Relaxed structures from a DFT study of Al on B's site at the coherent twin boundary on (111) in BP (F-43m); a rotation twin

They can include metastable forms, forms that only their symmetry keeps from distorting, and reference structures, such as a clean host or a free molecule. Many lattices were held, and may come from another functional. Learned potentials proposed many of the starting structures, and made any amorphous part.

A periodic cell with the fault and a point defect at one site (1 Al, 167 B and 168 P atoms), relaxed in r2SCAN:
336
Lattice="9.6139 -5.5506 0 0 11.1011 0 0 0 36.678" pbc="T T T"
P 4.802 -2.772 1.943
P 8.005 -2.771 1.947
P 3.207 0.005 1.948
P 6.407 0.001 1.945
P 9.612 -0.002 1.943
P 1.605 2.779 1.947
P 4.808 2.778 1.943
P 8.01 2.771 1.948
P 3.203 5.552 1.945
P 6.403 5.555 1.947
P 1.6 8.322 1.948
P 9.612 -5.549 2.189
B 6.404 -3.697 2.602
B 4.806 -0.923 2.603
B 8.009 -0.923 2.603
B 9.612 1.847 2.602
B 3.207 1.854 2.602
B 6.407 1.85 2.604
B 1.601 4.628 2.603
B 4.804 4.627 2.603
B 3.203 7.401 2.604
B 9.612 -3.664 2.656
B 1.631 -0.941 2.656
B 7.979 4.609 2.656
P 6.406 -3.698 4.567
P 9.612 -3.671 4.601
P 1.625 -0.937 4.601
P 4.807 -0.925 4.57
P 8.011 -0.921 4.57
P 3.204 1.853 4.567
P 6.405 1.851 4.57
P 9.612 1.85 4.567
P 1.6 4.629 4.57
P 4.804 4.626 4.57
P 7.986 4.613 4.601
P 3.205 7.402 4.57
B 8.007 -4.622 5.228
B 3.217 -1.856 5.245
B 6.409 -1.848 5.222
B 9.612 -1.833 5.245
B 1.604 0.929 5.228
B 4.805 0.925 5.222
B 8.009 0.928 5.222
B 3.202 3.703 5.222
B 6.394 3.694 5.245
B 9.612 3.698 5.228
B 1.602 6.478 5.222
B 4.805 6.476 5.222
P 8.008 -4.623 7.187
P 3.211 -1.853 7.196
P 6.408 -1.849 7.184
P 9.612 -1.839 7.196
P 1.603 0.928 7.187
P 4.805 0.926 7.185
P 8.01 0.928 7.184
P 3.202 3.702 7.184
P 6.399 3.697 7.196
P 9.612 3.7 7.187
P 1.601 6.478 7.185
P 4.806 6.477 7.185
B 9.612 -5.549 7.838
B 4.81 -2.776 7.846
B 8.01 -2.771 7.841
B 3.205 0.001 7.841
B 6.408 0.002 7.838
B 9.612 0.007 7.846
B 1.601 2.779 7.842
B 4.801 2.774 7.846
B 8.008 2.776 7.841
B 3.203 5.552 7.839
B 6.406 5.551 7.841
B 1.603 8.327 7.841
P 9.612 -5.549 9.823
P 4.808 -2.775 9.827
P 8.01 -2.773 9.825
P 3.204 0.002 9.825
P 6.408 0.002 9.823
P 9.612 0.005 9.827
P 1.601 2.778 9.825
P 4.803 2.776 9.827
P 8.009 2.777 9.825
P 3.203 5.552 9.823
P 6.407 5.552 9.825
P 1.601 8.327 9.825
B 8.01 -4.624 10.482
B 3.204 -1.849 10.482
B 6.408 -1.848 10.483
B 9.612 -1.847 10.482
B 1.601 0.927 10.482
B 4.805 0.926 10.483
B 8.009 0.927 10.483
B 3.202 3.702 10.483
B 6.407 3.702 10.482
B 9.612 3.702 10.482
B 1.601 6.478 10.483
B 4.805 6.476 10.483
P 8.011 -4.624 12.439
P 3.204 -1.849 12.439
P 6.409 -1.848 12.44
P 1.602 0.927 12.439
P 4.806 0.926 12.44
P 8.01 0.927 12.44
P -0.001 3.702 12.439
P 3.203 3.702 12.44
P 6.408 3.702 12.439
P 1.602 6.477 12.44
P 4.806 6.477 12.44
P -0.001 9.253 12.439
B 6.409 -3.699 13.091
B 1.602 -0.924 13.091
B 4.806 -0.924 13.092
B 8.011 -0.923 13.092
B -0.001 1.852 13.091
B 3.204 1.852 13.091
B 6.408 1.852 13.092
B 1.601 4.627 13.092
B 4.806 4.627 13.092
B 8.011 4.627 13.091
B -0.001 7.402 13.091
B 3.204 7.402 13.092
P 6.41 -3.699 15.051
P 1.602 -0.924 15.051
P 4.807 -0.924 15.051
P 8.012 -0.924 15.051
P 0 1.851 15.051
P 3.205 1.851 15.051
P 6.409 1.851 15.051
P 1.603 4.627 15.051
P 4.807 4.627 15.051
P 8.012 4.627 15.051
P 0 7.402 15.051
P 3.205 7.402 15.051
B 4.807 -2.774 15.703
B 8.012 -2.774 15.703
B 0 0.001 15.703
B 3.205 0.001 15.703
B 6.409 0.001 15.704
B 1.603 2.777 15.703
B 4.807 2.776 15.703
B 8.012 2.776 15.703
B 0 5.552 15.703
B 3.205 5.552 15.704
B 6.41 5.552 15.703
B 1.603 8.327 15.703
P 4.808 -2.775 17.663
P 8.013 -2.774 17.663
P 0.002 0.001 17.663
P 3.206 0.001 17.663
P 6.411 0.001 17.664
P 1.604 2.776 17.663
P 4.809 2.776 17.663
P 8.013 2.776 17.663
P 0.002 5.551 17.663
P 3.206 5.551 17.664
P 6.411 5.551 17.663
P 1.604 8.327 17.663
B 8.013 -4.625 18.315
B 3.206 -1.85 18.316
B 6.411 -1.85 18.315
B 1.604 0.926 18.315
B 4.808 0.926 18.315
B 8.013 0.926 18.315
B 0.002 3.701 18.315
B 3.206 3.701 18.315
B 6.411 3.701 18.316
B 1.604 6.477 18.315
B 4.809 6.476 18.315
B 0.001 9.252 18.315
P 8.014 -4.626 20.275
P 3.207 -1.85 20.275
P 6.412 -1.85 20.275
P 1.605 0.925 20.275
P 4.809 0.925 20.275
P 8.014 0.925 20.275
P 0.003 3.7 20.275
P 3.207 3.7 20.275
P 6.412 3.7 20.275
P 1.605 6.476 20.275
P 4.81 6.476 20.275
P 0.003 9.251 20.275
B 6.412 -3.701 20.927
B 1.605 -0.925 20.927
B 4.809 -0.925 20.927
B 8.014 -0.925 20.927
B 0.002 1.85 20.927
B 6.412 1.85 20.927
B 3.207 1.85 20.927
B 1.605 4.626 20.927
B 4.809 4.625 20.927
B 8.014 4.625 20.927
B 0.002 7.401 20.927
B 3.207 7.4 20.927
P 6.412 -3.702 22.887
P 1.605 -0.926 22.887
P 4.809 -0.926 22.887
P 8.014 -0.926 22.887
P 0.003 1.849 22.887
P 3.207 1.849 22.887
P 6.412 1.849 22.887
P 1.605 4.624 22.887
P 4.81 4.624 22.887
P 8.014 4.624 22.887
P 0.003 7.399 22.887
P 3.207 7.4 22.887
B 4.809 -2.777 23.539
B 8.014 -2.777 23.539
B 0.002 -0.001 23.539
B 3.207 -0.001 23.539
B 6.412 -0.001 23.539
B 1.605 2.774 23.539
B 4.809 2.774 23.539
B 8.014 2.774 23.539
B 0.002 5.549 23.539
B 3.207 5.549 23.539
B 6.412 5.55 23.539
B 1.604 8.325 23.539
P 4.808 -2.777 25.498
P 8.013 -2.777 25.498
P 0.002 -0.002 25.498
P 3.206 -0.001 25.498
P 6.411 -0.002 25.498
P 1.604 2.773 25.497
P 4.809 2.774 25.498
P 8.014 2.773 25.497
P 0.002 5.549 25.498
P 3.206 5.549 25.498
P 6.411 5.55 25.498
P 1.603 8.324 25.498
B 3.205 -1.851 26.149
B 0.001 3.697 26.149
B 6.412 3.699 26.149
B 8.013 -4.627 26.152
B 6.411 -1.852 26.152
B 1.603 0.923 26.152
B 4.809 0.923 26.152
B 8.013 0.923 26.152
B 3.206 3.699 26.152
B 1.604 6.474 26.152
B 4.808 6.474 26.152
B 0.001 9.25 26.152
P 8.012 -4.627 28.137
P 3.203 -1.85 28.131
P 6.409 -1.851 28.135
P 1.603 0.924 28.136
P 4.808 0.925 28.135
P 8.012 0.923 28.135
P 0.001 3.696 28.131
P 3.206 3.699 28.135
P 6.412 3.7 28.131
P 1.603 6.473 28.135
P 4.807 6.475 28.135
P 0.001 9.25 28.136
B 4.802 -2.774 28.788
B 8.012 -2.776 28.792
B 0.001 -0.001 28.797
B 3.206 -0.002 28.792
B 6.41 -0.001 28.794
B 1.603 2.774 28.792
B 4.813 2.777 28.788
B 8.012 2.774 28.792
B 0.001 5.543 28.788
B 3.205 5.549 28.794
B 6.41 5.549 28.792
B 1.603 8.324 28.792
P 8.008 -2.776 30.75
P 3.206 0.001 30.75
P 1.604 2.775 30.75
P 4.815 2.779 30.742
P 8.012 2.772 30.75
P -0.001 5.54 30.742
P 6.406 5.552 30.75
P 1.601 8.322 30.75
P 4.798 8.33 30.742
P 6.408 -0.001 30.754
P 3.204 5.55 30.753
P -0.001 11.1 30.757
B 4.805 -0.924 31.406
B 8.01 -0.928 31.406
B 6.41 1.85 31.406
B -0.001 1.851 31.407
B 3.219 1.858 31.386
B 1.602 4.622 31.406
B 4.807 4.626 31.406
B 8.009 4.624 31.406
B -0.001 7.383 31.385
B 3.202 7.4 31.406
B 6.394 7.408 31.385
B 1.603 10.174 31.407
P 6.386 -3.688 33.334
P 9.612 1.826 33.335
P 3.224 1.862 33.334
P 9.612 -3.695 33.369
P 1.605 -0.928 33.369
P 4.804 -0.922 33.37
P 8.008 -0.928 33.37
P 6.411 1.85 33.37
P 1.603 4.623 33.37
P 4.806 4.628 33.37
P 8.005 4.623 33.369
P 3.2 7.4 33.37
B 7.975 -4.605 33.977
B 3.205 -1.851 34.028
B 6.403 -1.847 34.025
B 9.612 -1.848 34.028
B 1.636 0.945 33.978
B 4.811 0.928 34.025
B 8.009 0.919 34.025
B 3.208 3.704 34.025
B 6.406 3.699 34.028
B 9.612 3.66 33.977
B 1.601 6.47 34.025
B 4.8 6.478 34.025
P 7.814 -4.512 35.914
P 1.796 1.039 35.914
P 9.612 3.474 35.914
P 3.203 -1.849 35.993
P 6.385 -1.821 35.998
P 9.612 -1.849 35.993
P 4.841 0.931 35.998
P 7.996 0.892 35.998
P 3.225 3.73 35.998
P 6.407 3.701 35.993
P 1.615 6.443 35.998
P 4.769 6.482 35.997
Al 9.612 -5.55 36.658
B 4.801 -2.772 36.654
B 7.975 -2.724 36.652
B 3.264 0.005 36.652
B 6.407 0.001 36.654
B 9.612 -0.004 36.654
B 7.982 2.721 36.652
B 1.635 2.827 36.652
B 4.81 2.779 36.654
B 3.203 5.551 36.654
B 6.346 5.556 36.652
B 1.628 8.271 36.652
